Relaxed structures: Fm-3m Au(111) on P63/mmc CuAlO2(10-10)

9 cells of Au(111) on 2 of CuAlO2(10-10), with [10-1] along [1-210]; the film is strained by +1.9% and −4.7% in the plane and +1.8% along its normal. The learned potential PET-MAD placed the film on the substrate, for up to three pairs of terminations. DFT then relaxed up to 6 Å on each side of the interface, with the rest of the substrate held and the rest of the film rigid, and the same atoms of each slab alone.

The interface (Al32Au45Cu32O64), relaxed in r2SCAN+rVV10:
173
Lattice="2.8335 0 0 0 22.594 0 0 0 44.8" pbc="T T F"
Cu 0 2.819 6.922
Cu 0 14.116 6.922
O 0 0.961 6.951
O 2.831 4.678 6.953
O 0 12.258 6.951
O 2.831 15.975 6.953
Al 1.416 0.204 7.77
Al 1.415 5.437 7.769
Al 1.416 11.501 7.77
Al 1.415 16.734 7.769
O 2.831 6.596 8.479
O 2.833 10.343 8.481
O 2.831 17.893 8.479
O 2.833 21.64 8.481
Cu 2.831 8.469 8.579
Cu 2.831 19.766 8.579
O 1.417 0.965 9.457
Cu 1.416 2.822 9.455
O 1.416 4.679 9.457
O 1.417 12.262 9.457
Cu 1.416 14.119 9.455
O 1.416 15.976 9.457
Al 2.833 5.67 10.215
Al 2.833 11.273 10.216
Al 2.833 16.967 10.215
Al 2.833 22.57 10.216
O 1.416 6.624 11.028
Cu 1.418 8.472 11.02
O 1.417 10.319 11.03
O 1.416 17.921 11.028
Cu 1.418 19.768 11.02
O 1.417 21.616 11.03
O 0 0.956 11.861
Cu 0.001 2.824 11.858
O 2.833 4.691 11.861
O 0 12.253 11.861
Cu 0.001 14.121 11.858
O 2.833 15.988 11.861
Al 1.417 0 12.678
Al 1.417 5.649 12.678
Al 1.417 11.297 12.678
Al 1.417 16.945 12.678
O 0 6.611 13.496
Cu 0 8.473 13.496
O 0 10.334 13.496
O 0 17.908 13.496
Cu 0 19.77 13.496
O 0 21.631 13.496
O 1.417 0.963 14.314
Cu 1.417 2.824 14.314
O 1.417 4.686 14.314
O 1.417 12.26 14.314
Cu 1.417 14.121 14.314
O 1.417 15.983 14.314
Al 0 0 15.132
Al 0 5.649 15.132
Al 0 11.297 15.132
Al 0 16.945 15.132
O 1.417 6.611 15.95
Cu 1.417 8.473 15.95
O 1.417 10.334 15.95
O 1.417 17.908 15.95
Cu 1.417 19.77 15.95
O 1.417 21.631 15.95
O 0 0.963 16.768
Cu 0 2.824 16.768
O 0 4.686 16.768
O 0 12.26 16.768
Cu 0 14.121 16.768
O 0 15.983 16.768
Al 1.417 0 17.586
Al 1.417 5.649 17.586
Al 1.417 11.297 17.586
Al 1.417 16.945 17.586
O 0 6.611 18.404
Cu 0 8.473 18.404
O 0 10.334 18.404
O 0 17.908 18.404
Cu 0 19.77 18.404
O 0 21.631 18.404
O 1.417 0.963 19.222
Cu 1.417 2.824 19.222
O 1.417 4.686 19.222
O 1.417 12.26 19.222
Cu 1.417 14.121 19.222
O 1.417 15.983 19.222
Al 0 0 20.04
Al 0 5.649 20.04
Al 0 11.297 20.04
Al 0 16.945 20.04
O 1.42 6.609 20.856
Cu 1.423 8.475 20.856
O 1.423 10.341 20.86
O 1.411 17.902 20.859
Cu 1.412 19.769 20.856
O 1.414 21.635 20.854
O 2.829 0.977 21.682
Cu 0.001 2.826 21.693
O 0.006 4.677 21.686
O 0.012 12.274 21.692
Cu 0 14.124 21.706
O 2.822 15.974 21.695
Al 1.41 0.023 22.491
Al 1.426 5.631 22.493
Al 1.434 11.321 22.501
Al 1.4 16.93 22.505
Cu 2.819 19.776 23.25
O 0.012 6.618 23.266
Cu 0.017 8.475 23.26
O 0.022 10.334 23.274
O 2.812 17.918 23.273
O 2.825 21.633 23.261
O 1.408 0.969 24.2
Cu 1.42 2.829 24.18
O 1.43 4.689 24.207
O 1.442 12.258 24.227
Cu 1.416 14.13 24.204
O 1.391 16 24.235
Al 0.02 5.787 24.925
Al 0.038 11.154 24.94
Al 2.796 17.109 24.948
Al 2.818 22.461 24.922
O 1.439 6.597 25.708
O 1.461 10.318 25.709
O 1.373 17.949 25.708
O 1.4 21.657 25.695
Cu 1.471 8.454 25.886
Cu 1.365 19.809 25.937
Au 2.768 3.069 27.788
Au 0.6 13.156 27.868
Au 2.153 15.579 27.957
Au 1.301 0.642 28.081
Au 1.412 5.498 28.132
Au 0.173 8.119 28.216
Au 1.86 10.703 28.212
Au 0.926 18.06 28.247
Au 2.599 20.635 28.224
Au 2.664 1.472 30.49
Au 1.323 3.916 30.48
Au 0.026 6.422 30.525
Au 0.417 11.527 30.534
Au 1.955 13.977 30.465
Au 0.657 16.433 30.512
Au 1.115 21.572 30.535
Au 1.632 8.977 30.562
Au 2.311 19.002 30.571
Au 1.18 2.298 32.913
Au 2.755 4.809 32.913
Au 1.495 7.319 32.913
Au 0.236 9.829 32.913
Au 1.81 12.34 32.913
Au 0.551 14.85 32.913
Au 2.125 17.361 32.913
Au 0.866 19.871 32.913
Au 2.44 22.382 32.913
Au 1.072 0.623 35.332
Au 2.646 3.133 35.332
Au 1.387 5.644 35.332
Au 0.127 8.154 35.332
Au 1.702 10.664 35.332
Au 0.442 13.175 35.332
Au 2.016 15.685 35.332
Au 0.757 18.196 35.332
Au 2.331 20.706 35.332
Au 2.531 1.467 37.816
Au 1.272 3.978 37.816
Au 0.013 6.488 37.816
Au 1.587 8.999 37.816
Au 0.327 11.509 37.816
Au 1.901 14.02 37.816
Au 0.642 16.53 37.816
Au 2.216 19.041 37.816
Au 0.957 21.551 37.816

The strained slab of Fm-3m Au(111) alone (Au45), relaxed in r2SCAN+rVV10:
45
Lattice="2.8335 0 0 0 22.594 0 0 0 23.04" pbc="T T F"
Au 1.192 0.612 6.712
Au 2.766 3.123 6.713
Au 1.511 5.635 6.713
Au 0.253 8.146 6.713
Au 1.825 10.655 6.712
Au 0.565 13.166 6.712
Au 2.138 15.676 6.712
Au 0.878 18.186 6.712
Au 2.451 20.696 6.712
Au 2.614 1.469 9.133
Au 1.355 3.979 9.132
Au 0.097 6.49 9.133
Au 1.672 9.001 9.133
Au 0.413 11.512 9.133
Au 1.987 14.022 9.133
Au 0.727 16.532 9.133
Au 2.301 19.043 9.133
Au 1.04 21.552 9.132
Au 1.222 2.308 11.522
Au 2.796 4.819 11.522
Au 1.536 7.329 11.522
Au 0.277 9.84 11.522
Au 1.851 12.35 11.522
Au 0.592 14.861 11.522
Au 2.166 17.371 11.522
Au 0.907 19.881 11.522
Au 2.481 22.392 11.522
Au 1.113 0.633 13.941
Au 2.687 3.143 13.941
Au 1.428 5.654 13.941
Au 0.169 8.164 13.941
Au 1.743 10.675 13.941
Au 0.484 13.185 13.941
Au 2.058 15.695 13.941
Au 0.798 18.206 13.941
Au 2.373 20.716 13.941
Au 2.572 1.478 16.424
Au 1.313 3.988 16.424
Au 0.054 6.498 16.424
Au 1.628 9.009 16.424
Au 0.369 11.519 16.424
Au 1.943 14.03 16.424
Au 0.684 16.54 16.424
Au 2.258 19.051 16.424
Au 0.998 21.561 16.424
